Relaxed structures: Im-3m Mo(100) on Fm-3m NdSb(100)

2 cells of Mo(100) on 1 of NdSb(100), with [011] along [011]; the film is strained by +1.4% and +1.4% in the plane and −0.8% along its normal. The learned potential PET-MAD placed the film on the substrate, for up to three pairs of terminations. DFT then relaxed up to 6 Å on each side of the interface, with the rest of the substrate held and the rest of the film rigid, and the same atoms of each slab alone.

The interface (Mo16Nd4Sb4), relaxed in r2SCAN+rVV10:
24
Lattice="4.5158 0 0 0 4.5158 0 0 0 35.84" pbc="T T F"
Sb 4.513 0.017 6.515
Nd 2.258 2.276 6.671
Nd 0 0.011 9.83
Sb 2.254 2.27 9.847
Sb 4.515 0.001 13.029
Nd 2.258 2.258 13.017
Nd 0.003 4.497 16.19
Sb 2.26 2.24 16.69
Mo 0.003 2.238 18.521
Mo 2.26 4.496 18.521
Mo 0.003 4.494 19.93
Mo 2.261 2.237 19.951
Mo 0.003 2.235 21.546
Mo 2.261 4.493 21.546
Mo 2.261 2.234 23.043
Mo 0.003 4.492 23.042
Mo 0.003 2.234 24.655
Mo 2.261 4.492 24.655
Mo 2.262 2.236 26.171
Mo 0.004 4.494 26.171
Mo 0.007 2.234 27.818
Mo 2.264 4.492 27.818
Mo 2.27 2.238 29.138
Mo 0.012 4.496 29.138

The strained slab of Im-3m Mo(100) alone (Mo16), relaxed in r2SCAN+rVV10:
16
Lattice="4.5158 0 0 0 4.5158 0 0 0 24" pbc="T T F"
Mo 0.006 2.21 6.718
Mo 2.264 4.468 6.718
Mo 2.262 2.211 8.046
Mo 0.004 4.468 8.046
Mo 0.004 2.211 9.694
Mo 2.262 4.468 9.694
Mo 2.262 2.21 11.177
Mo 0.004 4.468 11.177
Mo 0.004 2.211 12.793
Mo 2.262 4.468 12.793
Mo 2.263 2.212 14.309
Mo 0.005 4.47 14.309
Mo 0.007 2.211 15.956
Mo 2.265 4.469 15.956
Mo 2.271 2.215 17.275
Mo 0.013 4.473 17.275
